Relaxed structures: Fm-3m Pd(110) on I4/mmm Bi2O2Se(103)

6 cells of Pd(110) on 2 of Bi2O2Se(103), with [001] along [010]; the film is strained by +2.1% and −0.3% in the plane and −0.4% along its normal. The learned potential PET-MAD placed the film on the substrate, for up to three pairs of terminations. DFT then relaxed up to 6 Å on each side of the interface, with the rest of the substrate held and the rest of the film rigid, and the same atoms of each slab alone.

The interface (Bi32O32Pd54Se16), relaxed in r2SCAN+rVV10:
134
Lattice="3.8845 0 0 0 16.8887 0 0 0 48" pbc="T T F"
O 1.914 6.685 7.247
O 3.856 15.13 7.247
Bi 1.919 4.446 7.776
Bi 3.861 12.89 7.776
Se 3.872 1.992 8.041
Se 1.93 10.436 8.041
Bi 3.804 7.522 8.081
Bi 1.862 15.966 8.081
O 3.864 5.377 8.585
O 1.922 13.822 8.585
O 1.933 4.138 9.971
O 3.875 12.583 9.971
Bi 1.938 1.848 10.375
Bi 3.88 10.293 10.375
Se 1.968 7.634 10.605
Se 0.026 16.078 10.605
Bi 3.873 4.982 10.924
Bi 1.931 13.427 10.924
O 3.877 2.798 11.392
O 1.934 11.242 11.392
O 1.942 1.405 12.756
O 0 9.85 12.756
Bi 0 7.597 13.292
Bi 1.942 16.041 13.292
Se 1.942 4.957 13.459
Se 0 13.402 13.459
Bi 0 2.318 13.627
Bi 1.942 10.763 13.627
O 0 0.065 14.162
O 1.942 8.509 14.162
O 0 7.169 15.568
O 1.942 15.614 15.568
Bi 0 4.916 16.103
Bi 1.942 13.361 16.103
Se 1.942 2.277 16.271
Se 0 10.721 16.271
Bi 1.942 8.082 16.438
Bi 0 16.527 16.438
O 1.942 5.829 16.974
O 0 14.274 16.974
O 0 4.489 18.379
O 1.942 12.933 18.379
Bi 0 2.236 18.915
Bi 1.942 10.68 18.915
Se 0 8.041 19.082
Se 1.942 16.485 19.082
Bi 1.942 5.402 19.25
Bi 0 13.846 19.25
O 1.942 3.149 19.785
O 0 11.593 19.785
O 0 1.809 21.191
O 1.942 10.253 21.191
Bi 1.942 8 21.727
Bi 0 16.444 21.727
Se 0 5.361 21.894
Se 1.942 13.805 21.894
Bi 1.942 2.721 22.061
Bi 0 11.166 22.061
O 1.942 0.469 22.597
O 0 8.913 22.597
O 1.942 7.639 24.028
O 3.883 16.04 23.987
Bi 0 13.737 24.493
Bi 1.943 5.47 24.637
Se 1.942 11.018 24.618
Se 0 2.492 24.716
Bi 1.941 0.106 24.761
Bi 0 8.679 24.843
O 1.942 14.668 25.257
O 0.001 6.298 25.466
O 3.883 13.498 26.698
O 1.942 4.882 26.828
Bi 1.943 2.728 27.44
Bi 1.941 14.093 27.501
Se 1.941 8.347 27.764
Bi 3.884 5.763 27.875
O 0.001 3.547 28.146
O 1.94 12.052 28.104
Bi 3.88 10.662 28.249
Se 3.879 16.843 28.955
Pd 1.937 1.261 29.904
Pd 1.937 6.781 29.854
Pd 1.935 4.016 29.961
Pd 1.937 9.535 29.98
Pd 1.936 15.279 29.958
Pd 1.936 12.422 30.168
Pd 3.878 2.591 31.283
Pd 3.878 5.381 31.264
Pd 3.879 8.153 31.309
Pd 3.878 10.972 31.302
Pd 3.878 13.872 31.318
Pd 3.878 16.68 31.42
Pd 1.936 1.207 32.712
Pd 1.936 3.991 32.708
Pd 1.936 6.764 32.651
Pd 1.936 9.59 32.696
Pd 1.936 12.424 32.722
Pd 1.936 15.23 32.74
Pd 3.878 5.398 34.049
Pd 3.878 2.585 34.056
Pd 3.878 8.188 34.051
Pd 3.878 10.998 34.051
Pd 3.878 13.825 34.071
Pd 3.878 16.661 34.064
Pd 1.936 1.168 35.44
Pd 1.936 3.982 35.44
Pd 1.936 6.797 35.44
Pd 1.936 9.612 35.44
Pd 1.936 12.427 35.44
Pd 1.936 15.242 35.44
Pd 3.879 2.575 36.776
Pd 3.879 5.39 36.776
Pd 3.879 8.205 36.776
Pd 3.879 11.02 36.776
Pd 3.879 13.834 36.776
Pd 3.879 16.649 36.776
Pd 1.938 1.169 38.138
Pd 1.938 3.984 38.138
Pd 1.938 6.799 38.138
Pd 1.938 9.614 38.138
Pd 1.938 12.429 38.138
Pd 1.938 15.243 38.138
Pd 3.881 2.575 39.544
Pd 3.881 5.389 39.544
Pd 3.881 8.204 39.544
Pd 3.881 11.019 39.544
Pd 3.881 13.834 39.544
Pd 3.881 16.649 39.544
Pd 1.939 1.166 40.796
Pd 1.939 3.98 40.796
Pd 1.939 6.795 40.796
Pd 1.939 9.61 40.796
Pd 1.939 12.425 40.796
Pd 1.939 15.239 40.796

The strained slab of Fm-3m Pd(110) alone (Pd54), relaxed in r2SCAN+rVV10:
54
Lattice="3.8845 0 0 0 16.8887 0 0 0 24" pbc="T T F"
Pd 1.937 1.157 6.639
Pd 1.937 3.971 6.638
Pd 1.936 6.787 6.638
Pd 1.936 9.602 6.638
Pd 1.937 12.417 6.639
Pd 1.937 15.232 6.638
Pd 3.879 2.564 7.866
Pd 3.879 5.379 7.865
Pd 3.879 8.194 7.866
Pd 3.879 11.009 7.865
Pd 3.879 13.823 7.866
Pd 3.879 16.638 7.867
Pd 1.936 1.156 9.286
Pd 1.936 3.971 9.285
Pd 1.936 6.786 9.285
Pd 1.936 9.6 9.285
Pd 1.936 12.414 9.285
Pd 1.936 15.229 9.285
Pd 3.878 2.562 10.638
Pd 3.878 5.377 10.637
Pd 3.878 8.192 10.638
Pd 3.878 11.006 10.638
Pd 3.878 13.821 10.638
Pd 3.878 16.636 10.638
Pd 1.936 1.154 12.009
Pd 1.936 3.969 12.009
Pd 1.936 6.784 12.009
Pd 1.936 9.598 12.009
Pd 1.936 12.413 12.009
Pd 1.936 15.228 12.009
Pd 3.879 2.562 13.345
Pd 3.879 5.377 13.345
Pd 3.879 8.191 13.345
Pd 3.879 11.006 13.345
Pd 3.879 13.821 13.345
Pd 3.879 16.636 13.345
Pd 1.938 1.156 14.707
Pd 1.938 3.971 14.707
Pd 1.938 6.785 14.707
Pd 1.938 9.6 14.707
Pd 1.938 12.415 14.707
Pd 1.938 15.23 14.707
Pd 3.881 2.561 16.113
Pd 3.881 5.376 16.113
Pd 3.881 8.191 16.113
Pd 3.881 11.005 16.113
Pd 3.881 13.82 16.113
Pd 3.881 16.635 16.113
Pd 1.939 1.152 17.365
Pd 1.939 3.967 17.365
Pd 1.939 6.782 17.365
Pd 1.939 9.596 17.365
Pd 1.939 12.411 17.365
Pd 1.939 15.226 17.365
